Relaxed structures: Y2C3N6

In Y2C3N6, one N atom in 18 (site 3 of 3) was replaced by Ge or Se. All runs used one cell of 33 atoms, in which the atoms and the lattice relaxed.

Y2C3N6 (C2/m), relaxed in r2SCAN+rVV10:
{"group": "C2/m", "cell": {"a": 14.223, "b": 3.754, "c": 5.217, "beta": 95.65}, "sites": [["C", "2a", 0, 0, 0], ["C", "4i", 0.1716, 0.5, 0.0952], ["N", "4i", 0.0125, 0, 0.2353], ["N", "4i", 0.1566, 0.5, 0.8634], ["N", "4i", 0.1902, 0.5, 0.3325], ["Y", "4i", 0.1341, 0, 0.5709]]}

Y2C3N6 (started in C2/m), relaxed in PBE0:
{"group": "P-1", "cell": {"a": 3.79, "b": 5.202, "c": 7.392, "alpha": 84.19, "beta": 75.15, "gamma": 89.99}, "sites": [["C", "1a", 0, 0, 0], ["C", "2i", 0.3285, 0.9062, 0.3431], ["N", "2i", 0.0115, 0.2354, 0.977], ["N", "2i", 0.31, 0.6685, 0.38], ["N", "2i", 0.3437, 0.138, 0.3129], ["Y", "2i", 0.1343, 0.5696, 0.7314]]}

Ge substituting for N (site 3 of 3) in Y2C3N6 (C2/m), 1 in 18, spin-polarized, relaxed in HSE06:
33
Lattice="0.5335 -3.8804 -5.1792 7.1723 1.9662 -0.0559 -0.5173 -7.968 5.3275" pbc="T T T"
N 0.584 -3.83 -3.946
N 3.089 -1.948 -3.485
Y 5.605 -1.738 -2.803
Y 2.223 -3.918 -2.207
Y 2.167 -7.894 -2.143
N 4.589 -7.985 -1.619
N 4.616 -3.912 -1.62
N 7.251 -1.984 -1.173
N 7.173 -5.981 -1.129
C 4.691 0.119 -0.943
N 2.362 -5.929 -0.699
N 2.298 -1.923 -0.707
N 2.3 -9.843 -0.592
C 4.801 -7.959 -0.39
C 4.757 -3.958 -0.398
C 7.175 -9.818 0.104
C 0.027 -7.928 0.143
C 0.055 -4.023 0.103
C 2.403 -5.915 0.51
C 2.407 -1.987 0.494
C 2.426 -9.879 0.609
N 4.983 -7.908 0.789
N 4.867 -4.023 0.807
Ge 5.001 -0.099 0.771
N 0.016 -4.063 1.32
N 0.039 -7.908 1.36
N 2.49 -5.901 1.743
N 2.544 -2.043 1.73
Y 4.998 -5.895 2.237
Y 5.006 -2.271 2.432
Y 1.561 -7.921 3.077
N 3.952 -7.754 3.191
N 6.574 -5.943 4.062

Ge substituting for N (site 3 of 3) in Y2C3N6 (C2/m), 1 in 18, spin-polarized, relaxed in PBEsol:
33
Lattice="0.5127 -3.8085 -5.1838 7.0879 1.9278 -0.0343 -0.4854 -7.8479 5.354" pbc="T T T"
N 0.554 -3.809 -3.941
N 3.033 -1.926 -3.472
Y 5.515 -1.729 -2.76
Y 5.465 -6.024 -2.703
Y 2.19 -3.857 -2.204
Y 2.139 -7.756 -2.124
N 4.534 -7.859 -1.597
N 4.578 -3.841 -1.622
N 7.085 -5.873 -1.097
N 7.169 -1.965 -1.145
C 4.648 0.115 -0.946
N 2.362 -5.819 -0.689
N 2.276 -1.893 -0.701
N 2.274 -9.672 -0.572
C 4.757 -7.846 -0.36
C 4.712 -3.885 -0.385
C 7.091 -9.689 0.147
C 0.058 -3.954 0.118
C 0.041 -7.788 0.163
C 2.393 -5.813 0.531
C 2.389 -1.959 0.509
C 2.404 -9.722 0.639
N 4.949 -7.808 0.83
N 4.816 -3.949 0.828
Ge 4.929 -0.112 0.772
N 0.014 -3.978 1.347
N 0.068 -7.777 1.388
N 2.47 -5.808 1.774
N 2.529 -2.017 1.754
Y 4.959 -5.81 2.268
Y 1.565 -7.798 3.107
N 3.915 -7.633 3.203
N 6.503 -5.868 4.1

Ge substituting for N (site 3 of 3) in Y2C3N6 (C2/m), 1 in 18, spin-polarized, relaxed in r2SCAN:
33
Lattice="0.5297 -3.8521 -5.1938 7.1761 1.9499 -0.0489 -0.5054 -7.9271 5.3562" pbc="T T T"
N 0.585 -3.799 -3.958
N 3.081 -1.933 -3.49
Y 5.602 -1.741 -2.796
Y 5.541 -6.099 -2.734
Y 2.22 -3.894 -2.207
Y 2.169 -7.846 -2.135
N 4.595 -7.941 -1.61
N 4.625 -3.883 -1.621
N 7.256 -1.996 -1.163
N 7.176 -5.933 -1.116
C 4.706 0.116 -0.944
N 2.385 -5.89 -0.689
N 2.297 -1.91 -0.702
N 2.307 -9.778 -0.577
C 4.806 -7.919 -0.379
C 4.76 -3.932 -0.393
C 7.189 -9.759 0.123
C 0.063 -4.023 0.11
C 0.034 -7.87 0.153
C 2.418 -5.884 0.525
C 2.403 -1.979 0.503
C 2.431 -9.818 0.629
N 4.986 -7.874 0.806
N 4.862 -3.997 0.815
Ge 5.016 -0.109 0.766
N 0.026 -4.063 1.332
N 0.052 -7.86 1.373
N 2.54 -2.039 1.742
N 2.498 -5.877 1.761
Y 5.013 -5.868 2.252
Y 1.571 -7.878 3.1
N 3.963 -7.712 3.218
N 6.584 -5.913 4.091

Ge substituting for N (site 3 of 3) in Y2C3N6 (C2/m), 1 in 18, spin-polarized, relaxed in r2SCAN+rVV10:
33
Lattice="0.5142 -3.8131 -5.1852 7.1408 1.9307 -0.0314 -0.4839 -7.8706 5.3658" pbc="T T T"
N 0.576 -3.761 -3.95
N 3.059 -1.918 -3.473
Y 5.564 -1.734 -2.766
Y 5.506 -6.037 -2.701
Y 2.204 -3.86 -2.197
Y 2.155 -7.778 -2.116
N 4.569 -7.876 -1.586
N 4.605 -3.848 -1.61
N 7.135 -5.878 -1.087
N 7.218 -1.999 -1.138
C 4.678 0.122 -0.935
N 2.386 -5.836 -0.67
N 2.282 -1.891 -0.689
N 2.296 -9.692 -0.549
C 4.783 -7.861 -0.354
C 4.738 -3.897 -0.38
C 0.068 -4.005 0.118
C 7.157 -9.679 0.159
C 0.039 -7.802 0.165
C 2.416 -5.838 0.544
C 2.391 -1.965 0.516
C 2.426 -9.738 0.656
N 4.967 -7.823 0.83
N 4.839 -3.965 0.827
Ge 5.006 -0.12 0.765
N 0.036 -4.041 1.34
N 0.068 -7.798 1.385
N 2.495 -5.839 1.781
N 2.533 -2.027 1.754
Y 5.001 -5.826 2.271
Y 1.575 -7.817 3.116
N 3.951 -7.65 3.237
N 6.558 -5.871 4.118

Ge substituting for N (site 3 of 3) in Y2C3N6 (C2/m), 1 in 18, spin-polarized, relaxed in PBE0:
33
Lattice="0.5317 -3.8784 -5.1797 7.1685 1.9657 -0.0542 -0.5161 -7.965 5.3287" pbc="T T T"
N 0.585 -3.826 -3.948
N 3.087 -1.945 -3.483
Y 5.602 -1.736 -2.804
Y 2.222 -3.916 -2.207
Y 2.165 -7.889 -2.142
N 4.585 -7.983 -1.618
N 4.613 -3.91 -1.619
N 7.246 -1.982 -1.172
N 7.167 -5.978 -1.127
C 4.689 0.119 -0.94
N 2.361 -5.926 -0.696
N 2.296 -1.923 -0.705
N 2.298 -9.838 -0.589
C 4.797 -7.956 -0.389
C 4.754 -3.957 -0.397
C 7.172 -9.812 0.106
C 0.027 -7.924 0.143
C 0.056 -4.022 0.102
C 2.402 -5.913 0.512
C 2.405 -1.987 0.495
C 2.425 -9.873 0.611
N 4.979 -7.905 0.79
N 4.863 -4.02 0.807
Ge 4.997 -0.099 0.773
N 0.017 -4.064 1.319
N 0.039 -7.906 1.36
N 2.489 -5.9 1.745
N 2.542 -2.043 1.731
Y 4.995 -5.893 2.238
Y 5.004 -2.27 2.433
Y 1.561 -7.919 3.079
N 3.952 -7.75 3.196
N 6.57 -5.941 4.064

Se substituting for N (site 3 of 3) in Y2C3N6 (C2/m), 1 in 18, spin-polarized, relaxed in HSE06:
33
Lattice="0.5598 -3.9001 -5.177 7.1676 1.9765 -0.0931 -0.5581 -7.9609 5.2948" pbc="T T T"
N 0.62 -3.83 -3.947
Y 5.655 -1.71 -2.908
Y 2.164 -7.9 -2.17
Y 2.23 -3.929 -2.226
N 4.617 -7.957 -1.689
N 4.641 -3.958 -1.724
N 7.171 -5.964 -1.181
N 7.261 -1.995 -1.231
C 4.849 -0.36 -0.998
N 2.364 -5.931 -0.699
N 2.287 -1.972 -0.714
N 2.326 -9.829 -0.599
C 4.809 -7.926 -0.462
C 4.757 -3.959 -0.495
C 0.006 -11.795 0.127
C 0.026 -7.893 0.129
C 0.031 -4.033 0.082
C 2.406 -5.929 0.507
C 2.332 -2.059 0.49
C 2.398 -9.784 0.607
N 4.966 -7.875 0.724
N 4.828 -3.979 0.712
Se 4.556 -0.059 0.753
N 0.033 -7.848 1.346
N -0.031 -4.086 1.298
N 2.498 -5.926 1.743
N 2.435 -2.123 1.725
N 2.518 -9.755 1.842
Y 4.991 -5.864 2.175
Y 5.008 -2.224 2.35
Y 1.571 -7.885 3.075
N 4.104 -7.689 3.268
N 6.562 -5.924 3.991

Se substituting for N (site 3 of 3) in Y2C3N6 (C2/m), 1 in 18, spin-polarized, relaxed in PBEsol:
33
Lattice="0.5243 -3.8565 -5.1954 7.0685 1.9459 -0.0485 -0.5166 -7.8414 5.2911" pbc="T T T"
N 0.607 -3.799 -3.956
N 3.013 -1.804 -3.436
Y 5.551 -1.703 -2.877
Y 2.122 -7.796 -2.169
Y 2.195 -3.872 -2.234
N 4.536 -7.868 -1.688
N 4.593 -3.893 -1.736
N 7.05 -5.886 -1.155
N 7.143 -1.954 -1.192
C 4.766 -0.367 -0.98
N 2.337 -5.842 -0.707
N 2.263 -1.944 -0.706
N 2.282 -9.701 -0.605
C 4.743 -7.832 -0.454
C 4.707 -3.892 -0.494
C 7.072 -9.702 0.058
C 0.032 -7.783 0.119
C 0.035 -3.965 0.085
C 2.38 -5.838 0.511
C 2.317 -2.026 0.508
C 2.366 -9.664 0.611
N 4.912 -7.776 0.741
N 4.775 -3.911 0.723
Se 4.525 -0.054 0.766
N 0.066 -7.738 1.344
N -0.009 -4.014 1.312
N 2.473 -5.834 1.756
N 2.434 -2.08 1.752
Y 4.935 -5.791 2.195
Y 4.948 -2.184 2.39
Y 1.572 -7.773 3.081
N 4.021 -7.588 3.265
N 6.468 -5.856 4.023

Se substituting for N (site 3 of 3) in Y2C3N6 (C2/m), 1 in 18, spin-polarized, relaxed in r2SCAN:
33
Lattice="0.5504 -3.8892 -5.2038 7.1611 1.9618 -0.0742 -0.5401 -7.914 5.3045" pbc="T T T"
N 0.624 -3.816 -3.969
Y 5.645 -1.719 -2.907
Y 2.161 -7.867 -2.178
Y 2.228 -3.91 -2.235
N 4.611 -7.932 -1.697
N 4.648 -3.929 -1.73
N 7.159 -5.933 -1.174
N 7.251 -1.999 -1.216
C 4.841 -0.369 -1.001
N 2.378 -5.903 -0.706
N 2.287 -1.963 -0.711
N 2.324 -9.786 -0.608
C 4.807 -7.897 -0.467
C 4.76 -3.931 -0.496
C 0.012 -11.74 0.111
C 0.031 -7.848 0.121
C 0.038 -4.022 0.082
C 2.413 -5.898 0.506
C 2.334 -2.047 0.498
C 2.396 -9.744 0.603
N 4.966 -7.842 0.722
N 4.825 -3.95 0.715
Se 4.591 -0.056 0.749
N 0.048 -7.806 1.341
N -0.016 -4.069 1.303
N 2.501 -5.892 1.745
N 2.445 -2.102 1.736
N 2.52 -9.723 1.841
Y 4.994 -5.841 2.182
Y 5.011 -2.205 2.376
Y 1.58 -7.845 3.082
N 4.084 -7.656 3.268
N 6.555 -5.903 4.016

Se substituting for N (site 3 of 3) in Y2C3N6 (C2/m), 1 in 18, spin-polarized, relaxed in r2SCAN+rVV10:
33
Lattice="0.5347 -3.8658 -5.2074 7.1208 1.9448 -0.0532 -0.5207 -7.8487 5.2955" pbc="T T T"
N 0.62 -3.795 -3.974
Y 5.608 -1.719 -2.893
Y 2.143 -7.812 -2.178
Y 2.215 -3.882 -2.237
N 4.58 -7.881 -1.695
N 4.63 -3.895 -1.731
N 7.109 -5.886 -1.16
N 7.205 -1.989 -1.198
C 4.809 -0.374 -0.994
N 2.373 -5.859 -0.702
N 2.275 -1.951 -0.701
N 2.307 -9.715 -0.606
C 4.78 -7.844 -0.466
C 4.738 -3.895 -0.495
C 0.013 -11.657 0.097
C 0.034 -7.784 0.114
C 0.041 -3.993 0.08
C 2.406 -5.853 0.509
C 2.324 -2.032 0.508
C 2.383 -9.673 0.605
N 4.942 -7.786 0.724
N 4.798 -3.912 0.716
Se 4.572 -0.051 0.751
N 0.062 -7.742 1.333
N -0.006 -4.037 1.301
N 2.493 -5.845 1.749
N 2.439 -2.082 1.746
N 2.51 -9.654 1.842
Y 4.974 -5.797 2.185
Y 4.987 -2.179 2.391
Y 1.582 -7.784 3.081
N 4.061 -7.602 3.265
N 6.519 -5.864 4.027

Se substituting for N (site 3 of 3) in Y2C3N6 (C2/m), 1 in 18, spin-polarized, relaxed in PBE0:
33
Lattice="0.5583 -3.898 -5.1775 7.1647 1.9755 -0.0913 -0.5567 -7.9563 5.295" pbc="T T T"
N 0.62 -3.828 -3.948
Y 5.653 -1.711 -2.908
Y 2.163 -7.896 -2.169
Y 2.228 -3.928 -2.225
N 4.615 -7.953 -1.689
N 4.64 -3.955 -1.724
N 7.167 -5.959 -1.179
N 7.257 -1.995 -1.229
C 4.846 -0.361 -0.998
N 2.364 -5.928 -0.698
N 2.285 -1.972 -0.712
N 2.325 -9.823 -0.597
C 4.807 -7.922 -0.461
C 4.755 -3.956 -0.495
C 0.005 -11.788 0.126
C 0.026 -7.887 0.129
C 0.031 -4.032 0.081
C 2.406 -5.926 0.508
C 2.33 -2.059 0.491
C 2.397 -9.777 0.609
N 4.964 -7.87 0.724
N 4.825 -3.975 0.712
Se 4.552 -0.059 0.753
N 0.034 -7.842 1.345
N -0.03 -4.084 1.297
N 2.498 -5.923 1.744
N 2.434 -2.121 1.726
N 2.517 -9.749 1.843
Y 4.989 -5.86 2.175
Y 5.005 -2.221 2.352
Y 1.571 -7.88 3.076
N 4.104 -7.685 3.269
N 6.559 -5.921 3.992
